Relaxed structures: Pnma Ni3B(010) on P-62m TaN(10-10)

2 cells of Ni3B(010) on 3 of TaN(10-10), with [100] along [1-210]; the film is strained by +1.0% and +0.7% in the plane and −0.8% along its normal. The learned potential PET-MAD placed the film on the substrate, for up to three pairs of terminations. DFT then relaxed up to 6 Å on each side of the interface, with the rest of the substrate held and the rest of the film rigid, and the same atoms of each slab alone.

The interface (16 B, 27 N, 48 Ni and 27 Ta atoms), relaxed in r2SCAN+rVV10:
118
Lattice="0 5.1927 0 -8.7149 0 0 0 0 38.4" pbc="T T F"
Ta -7.262 0.236 6.699
Ta -4.357 0.236 6.699
Ta -1.452 0.236 6.699
N -8.71 1.69 6.673
N -5.805 1.69 6.673
N -2.9 1.69 6.673
N -8.713 4.234 7.625
N -5.808 4.234 7.625
N -2.903 4.234 7.625
Ta -7.26 2.652 7.963
Ta -4.355 2.652 7.963
Ta -1.45 2.652 7.963
Ta -8.714 0 9.492
Ta -5.809 0 9.492
Ta -2.904 0 9.492
N -8.713 2.042 9.458
N -5.808 2.042 9.458
N -2.903 2.042 9.458
Ta -7.262 2.595 10.97
Ta -4.357 2.595 10.97
Ta -1.452 2.595 10.97
N -5.81 4.173 11.248
N -2.905 4.173 11.248
N 0 4.173 11.248
N -5.81 1.577 12.213
N -2.905 1.577 12.213
N 0 1.577 12.213
Ta -7.262 0 12.48
Ta -4.357 0 12.48
Ta -1.452 0 12.48
Ta -5.812 2.595 13.975
Ta -2.901 2.595 13.976
Ta -0.002 2.593 13.976
N -5.813 4.632 13.963
N -2.897 4.633 13.97
N -0.003 4.63 13.976
Ta -4.354 0.002 15.461
Ta -7.268 5.185 15.474
Ta -1.45 5.19 15.49
N -5.814 1.566 15.717
N -2.895 1.576 15.732
N -0.006 1.572 15.725
N -5.814 4.149 16.655
N -2.898 4.188 16.709
N -0.002 4.174 16.76
Ta -7.27 2.57 17.003
Ta -4.349 2.603 16.981
Ta -1.456 2.57 17.011
Ta -5.748 0.103 18.343
N -5.806 2.072 18.347
Ta -2.978 0.138 18.415
N -0.001 1.994 18.406
Ta -8.672 0.048 18.53
N -2.911 2.103 18.468
Ni -1.357 1.969 19.839
Ni -5.824 1.991 20.2
Ni -6.708 4.331 20.212
Ni -1.926 4.327 20.19
Ni -3.533 2.549 20.652
Ni -4.391 5.113 20.671
Ni -8.038 2.535 20.945
Ni -8.713 0.007 21.029
Ni -2.34 0.751 21.968
B -4.727 1.494 21.952
B -3.183 4.061 21.98
Ni -6.614 0.731 22.112
Ni -5.589 3.35 22.121
B -0.498 1.508 22.203
Ni -1.294 3.318 22.202
B -7.504 4.061 22.199
Ni -3.549 2.536 23.245
Ni -4.358 5.168 23.233
Ni -7.901 2.509 23.374
Ni -0.019 5.127 23.394
Ni -5.709 1.797 24.126
Ni -1.417 1.77 24.12
Ni -6.537 4.397 24.123
Ni -2.241 4.412 24.119
B -5.315 0.249 25.342
B -0.958 0.249 25.342
Ni -7.805 1.006 25.341
Ni -3.447 1.006 25.341
B -6.987 2.847 25.34
B -2.629 2.847 25.34
Ni -4.497 3.604 25.341
Ni -0.14 3.604 25.341
Ni -5.732 1.8 26.563
Ni -1.375 1.8 26.563
Ni -6.569 4.396 26.564
Ni -2.212 4.396 26.564
Ni -7.911 2.529 27.365
Ni -3.553 2.529 27.365
Ni -4.391 5.125 27.364
Ni -0.034 5.125 27.364
Ni -6.666 0.715 28.602
Ni -2.308 0.715 28.602
B -4.817 1.484 28.564
B -0.459 1.484 28.564
Ni -5.637 3.312 28.603
Ni -1.28 3.312 28.603
B -7.487 4.081 28.566
B -3.13 4.081 28.566
Ni -7.898 2.536 29.768
Ni -3.541 2.536 29.768
Ni -4.406 5.135 29.768
Ni -0.049 5.135 29.768
Ni -5.705 1.83 30.717
Ni -1.347 1.83 30.717
Ni -6.599 4.428 30.717
Ni -2.241 4.428 30.717
B -5.226 0.231 31.639
B -0.868 0.231 31.639
B -7.075 2.829 31.64
B -2.717 2.829 31.64
Ni -7.813 1.039 31.78
Ni -3.455 1.039 31.78
Ni -4.491 3.633 31.778
Ni -0.134 3.633 31.778

The strained slab of Pnma Ni3B(010) alone (16 B and 48 Ni atoms), relaxed in r2SCAN+rVV10:
64
Lattice="0 5.1927 0 -8.7149 0 0 0 0 25.6" pbc="T T F"
Ni -5.778 1.777 7.019
Ni -1.419 1.776 7.019
Ni -6.52 4.371 7.019
Ni -2.162 4.369 7.019
Ni -7.943 2.516 7.615
Ni -3.585 2.513 7.614
Ni -8.713 5.112 7.616
Ni -4.355 5.114 7.614
B -4.791 1.454 8.841
B -0.433 1.453 8.841
B -7.504 4.05 8.84
B -3.15 4.049 8.838
Ni -6.696 0.711 8.901
Ni -2.338 0.709 8.901
Ni -5.597 3.308 8.902
Ni -1.244 3.307 8.903
Ni -7.906 2.517 10.096
Ni -3.548 2.516 10.095
Ni -4.388 5.113 10.095
Ni -0.031 5.112 10.096
Ni -5.73 1.778 10.893
Ni -1.372 1.778 10.894
Ni -6.564 4.375 10.893
Ni -2.208 4.376 10.894
B -5.311 0.229 12.11
B -0.954 0.229 12.11
Ni -7.801 0.986 12.11
Ni -3.443 0.986 12.11
B -6.983 2.827 12.109
B -2.625 2.827 12.109
Ni -4.493 3.584 12.109
Ni -0.136 3.584 12.109
Ni -5.729 1.78 13.332
Ni -1.371 1.78 13.332
Ni -6.566 4.375 13.332
Ni -2.208 4.375 13.332
Ni -7.907 2.508 14.133
Ni -3.549 2.508 14.133
Ni -4.388 5.105 14.133
Ni -0.03 5.105 14.133
B -4.813 1.464 15.332
B -0.455 1.464 15.332
B -7.483 4.061 15.334
B -3.126 4.061 15.334
Ni -6.662 0.695 15.37
Ni -2.304 0.695 15.37
Ni -5.633 3.292 15.371
Ni -1.276 3.292 15.371
Ni -7.894 2.516 16.537
Ni -3.537 2.516 16.537
Ni -4.402 5.114 16.536
Ni -0.045 5.114 16.536
Ni -5.701 1.81 17.485
Ni -1.343 1.81 17.485
Ni -6.595 4.408 17.485
Ni -2.237 4.408 17.485
B -5.222 0.211 18.407
B -0.864 0.211 18.407
B -7.071 2.809 18.408
B -2.714 2.809 18.408
Ni -7.809 1.018 18.549
Ni -3.451 1.018 18.549
Ni -4.487 3.613 18.547
Ni -0.13 3.613 18.547

The interface (16 B, 27 N, 48 Ni and 27 Ta atoms), relaxed in r2SCAN+rVV10:
118
Lattice="0 5.1927 0 -8.7149 0 0 0 0 38.4" pbc="T T F"
Ta -8.708 2.646 6.591
Ta -5.803 2.646 6.591
Ta -2.898 2.646 6.591
N -8.712 4.528 6.729
N -5.807 4.528 6.729
N -2.902 4.528 6.729
Ta -7.259 5.159 8.085
Ta -4.354 5.159 8.085
Ta -1.449 5.159 8.085
N -8.711 1.628 8.311
N -5.806 1.628 8.311
N -2.901 1.628 8.311
N -8.712 4.198 9.397
N -5.807 4.198 9.397
N -2.902 4.198 9.397
Ta -7.26 2.612 9.62
Ta -4.355 2.612 9.62
Ta -1.45 2.612 9.62
Ta -8.713 0.012 11.136
Ta -5.808 0.012 11.136
Ta -2.903 0.012 11.136
N -8.713 2.032 11.115
N -5.808 2.032 11.115
N -2.903 2.032 11.115
Ta -7.262 2.596 12.627
Ta -4.357 2.596 12.627
Ta -1.452 2.596 12.627
N -5.81 4.173 12.894
N -2.905 4.173 12.894
N 0 4.173 12.894
N -8.712 1.579 13.855
N -5.811 1.583 13.862
N -2.906 1.578 13.851
Ta -7.261 0.004 14.133
Ta -4.359 0.002 14.126
Ta -1.451 0.001 14.128
Ta -8.711 2.594 15.621
Ta -5.806 2.596 15.638
Ta -2.911 2.59 15.614
N -8.706 4.635 15.625
N -5.813 4.639 15.627
N -2.909 4.63 15.611
Ta -7.257 0.031 17.144
Ta -4.356 0.021 17.101
Ta -1.456 0.012 17.098
N -8.713 1.563 17.393
N -5.793 1.584 17.429
N -2.923 1.553 17.379
N -2.893 4.185 18.33
N -5.806 4.203 18.352
N -0.01 4.233 18.393
Ta -1.461 2.635 18.466
Ta -7.286 2.687 18.525
Ta -4.333 2.676 18.577
Ni -2.33 4.248 20.175
Ni -6.22 4.274 20.208
Ni -7.149 1.229 20.328
Ni -2.841 1.529 20.296
Ni -8.681 4.627 20.394
Ni -0.637 2.237 20.809
Ni -5.063 2.204 20.954
Ni -4.244 4.988 21.105
Ni -7.317 2.995 22.04
B -1.084 3.785 21.993
Ni -1.819 0.434 22.15
B -8.263 1.085 22.056
Ni -2.996 3.091 22.189
B -5.46 3.778 22.189
Ni -6.327 0.387 22.311
B -3.735 1.239 22.278
Ni -0.655 2.273 23.298
Ni -8.555 4.774 23.281
Ni -5.053 2.236 23.407
Ni -4.214 4.825 23.457
Ni -7.267 1.503 24.185
Ni -2.829 1.497 24.166
Ni -6.431 4.054 24.185
Ni -2.013 4.095 24.181
Ni -5.157 0.702 25.395
Ni -0.799 0.702 25.395
B -5.975 2.54 25.397
B -1.617 2.54 25.397
Ni -8.464 3.297 25.396
Ni -4.107 3.297 25.396
B -7.646 5.138 25.395
B -3.289 5.138 25.395
Ni -7.229 1.494 26.618
Ni -2.872 1.494 26.618
Ni -6.392 4.091 26.618
Ni -2.035 4.091 26.618
Ni -5.051 2.223 27.419
Ni -0.694 2.223 27.419
Ni -8.57 4.819 27.419
Ni -4.213 4.819 27.419
B -8.147 1.179 28.621
B -3.789 1.179 28.621
B -5.476 3.775 28.619
B -1.119 3.775 28.619
Ni -6.297 0.41 28.657
Ni -1.94 0.41 28.657
Ni -7.325 3.006 28.656
Ni -2.968 3.006 28.656
Ni -5.066 2.233 29.823
Ni -0.708 2.233 29.823
Ni -8.558 4.827 29.823
Ni -4.2 4.827 29.823
Ni -7.258 1.526 30.772
Ni -2.901 1.526 30.772
Ni -6.364 4.121 30.772
Ni -2.007 4.121 30.772
B -5.885 2.522 31.694
B -1.528 2.522 31.694
B -7.735 5.12 31.694
B -3.377 5.12 31.694
Ni -5.151 0.731 31.833
Ni -0.793 0.731 31.833
Ni -8.473 3.33 31.835
Ni -4.115 3.33 31.835

The interface (16 B, 27 N, 48 Ni and 27 Ta atoms), relaxed in r2SCAN+rVV10:
118
Lattice="0 5.1927 0 -8.7149 0 0 0 0 40.32" pbc="T T F"
N -8.71 1.69 7.447
N -5.805 1.69 7.447
N -2.9 1.69 7.447
Ta -7.262 0.236 7.472
Ta -4.357 0.236 7.472
Ta -1.452 0.236 7.472
N -8.713 4.234 8.399
N -5.808 4.234 8.399
N -2.903 4.234 8.399
Ta -7.26 2.652 8.737
Ta -4.355 2.652 8.737
Ta -1.45 2.652 8.737
N -8.713 2.042 10.231
N -5.808 2.042 10.231
N -2.903 2.042 10.231
Ta -8.714 0 10.265
Ta -5.809 0 10.265
Ta -2.904 0 10.265
Ta -7.262 2.595 11.743
Ta -4.357 2.595 11.743
Ta -1.452 2.595 11.743
N -5.81 4.173 12.022
N -2.905 4.173 12.022
N 0 4.173 12.022
N -5.81 1.577 12.986
N -2.905 1.577 12.986
N 0 1.577 12.986
Ta -7.262 0 13.254
Ta -4.357 0 13.254
Ta -1.452 0 13.254
Ta -8.713 2.603 14.748
Ta -5.817 2.606 14.744
Ta -2.902 2.609 14.735
N -5.822 4.641 14.746
N -2.899 4.644 14.738
N -8.71 4.64 14.759
Ta -4.363 0.019 16.23
Ta -7.268 0.014 16.276
Ta -1.446 0.016 16.256
N -8.71 1.59 16.502
N -5.823 1.591 16.486
N -2.9 1.587 16.47
N -2.892 4.197 17.443
N -5.829 4.188 17.483
N -0.003 4.226 17.617
Ta -4.348 2.624 17.733
Ta -1.449 2.584 17.741
Ta -7.281 2.584 17.803
Ta -2.983 0.165 19.115
N -5.788 2.06 19.107
N -2.888 2.106 19.128
Ta -5.71 0.108 19.198
N -0.047 1.973 19.177
Ta -0.057 0.06 19.45
Ni -1.573 2.094 20.658
Ni -5.853 2.219 20.941
Ni -6.901 4.525 21.02
Ni -2.109 4.47 21.014
B -5.495 0.531 21.943
Ni -3.57 1.158 21.936
Ni -4.514 3.955 21.94
B -1.028 0.513 22.056
Ni -7.916 1.219 22.08
Ni -0.178 3.825 22.134
B -2.759 2.99 22.152
B -7.089 3.015 22.267
Ni -1.441 2.012 23.243
Ni -5.772 2.005 23.303
Ni -6.592 4.638 23.341
Ni -2.265 4.639 23.327
Ni -4.418 0.163 24.082
Ni -0.081 0.174 24.115
Ni -7.969 2.756 24.126
Ni -3.62 2.765 24.052
Ni -6.712 0.952 25.332
Ni -2.376 0.956 25.314
B -4.833 1.698 25.308
B -0.513 1.708 25.33
Ni -5.654 3.543 25.328
Ni -1.326 3.546 25.311
B -7.534 4.306 25.333
B -3.211 4.294 25.314
Ni -4.44 0.156 26.538
Ni -0.083 0.156 26.538
Ni -7.96 2.752 26.538
Ni -3.603 2.752 26.538
Ni -5.781 2.023 27.339
Ni -1.424 2.023 27.339
Ni -6.619 4.619 27.339
Ni -2.262 4.619 27.339
Ni -7.851 1.236 28.541
Ni -3.494 1.236 28.541
Ni -4.549 3.832 28.54
Ni -0.192 3.832 28.54
B -5.367 0.475 28.555
B -1.009 0.475 28.555
B -7.033 3.072 28.556
B -2.676 3.072 28.556
Ni -5.778 2.025 29.778
Ni -1.42 2.025 29.778
Ni -6.621 4.623 29.778
Ni -2.264 4.623 29.778
Ni -4.447 0.148 30.531
Ni -0.089 0.148 30.531
Ni -7.953 2.747 30.53
Ni -3.595 2.747 30.53
B -4.841 1.712 31.75
B -0.484 1.712 31.75
Ni -6.685 0.939 31.828
Ni -2.327 0.939 31.828
Ni -5.719 3.537 31.828
Ni -1.361 3.537 31.828
B -7.562 4.307 31.755
B -3.205 4.307 31.755
Ni -4.419 0.162 32.897
Ni -0.061 0.162 32.897
Ni -7.989 2.753 32.896
Ni -3.631 2.753 32.896

The strained slab of Pnma Ni3B(010) alone (16 B and 48 Ni atoms), relaxed in r2SCAN+rVV10:
64
Lattice="0 5.1927 0 -8.7149 0 0 0 0 25.6" pbc="T T F"
Ni -5.821 2.039 6.817
Ni -1.464 2.039 6.817
Ni -6.618 4.634 6.817
Ni -2.26 4.634 6.817
Ni -7.915 1.255 7.905
Ni -3.558 1.255 7.905
Ni -4.523 3.852 7.905
Ni -0.166 3.852 7.905
B -5.396 0.485 7.954
B -1.038 0.485 7.954
B -7.043 3.082 7.954
B -2.686 3.082 7.954
Ni -5.804 2.049 9.19
Ni -1.446 2.049 9.19
Ni -6.634 4.645 9.19
Ni -2.277 4.645 9.19
Ni -4.456 0.184 9.952
Ni -0.099 0.184 9.952
Ni -7.982 2.78 9.952
Ni -3.624 2.78 9.952
Ni -6.746 0.975 11.188
Ni -2.389 0.975 11.188
B -4.869 1.73 11.18
B -0.511 1.73 11.18
Ni -5.691 3.571 11.188
Ni -1.333 3.571 11.188
B -7.569 4.326 11.18
B -3.211 4.326 11.18
Ni -4.458 0.18 12.399
Ni -0.101 0.18 12.399
Ni -7.979 2.776 12.399
Ni -3.621 2.776 12.399
Ni -5.799 2.047 13.2
Ni -1.442 2.047 13.2
Ni -6.637 4.644 13.2
Ni -2.28 4.644 13.2
B -5.385 0.5 14.416
B -1.028 0.5 14.416
Ni -7.87 1.261 14.402
Ni -3.512 1.261 14.402
B -7.051 3.097 14.417
B -2.694 3.097 14.417
Ni -4.567 3.857 14.402
Ni -0.21 3.857 14.402
Ni -5.796 2.049 15.64
Ni -1.438 2.049 15.64
Ni -6.639 4.648 15.639
Ni -2.282 4.648 15.639
Ni -4.465 0.173 16.392
Ni -0.107 0.173 16.392
Ni -7.971 2.771 16.391
Ni -3.613 2.771 16.391
B -4.859 1.736 17.611
B -0.502 1.736 17.611
B -7.58 4.331 17.617
B -3.223 4.331 17.617
Ni -6.703 0.963 17.689
Ni -2.345 0.963 17.689
Ni -5.737 3.562 17.689
Ni -1.379 3.562 17.689
Ni -4.437 0.187 18.758
Ni -0.079 0.187 18.758
Ni -8.007 2.778 18.757
Ni -3.649 2.778 18.757
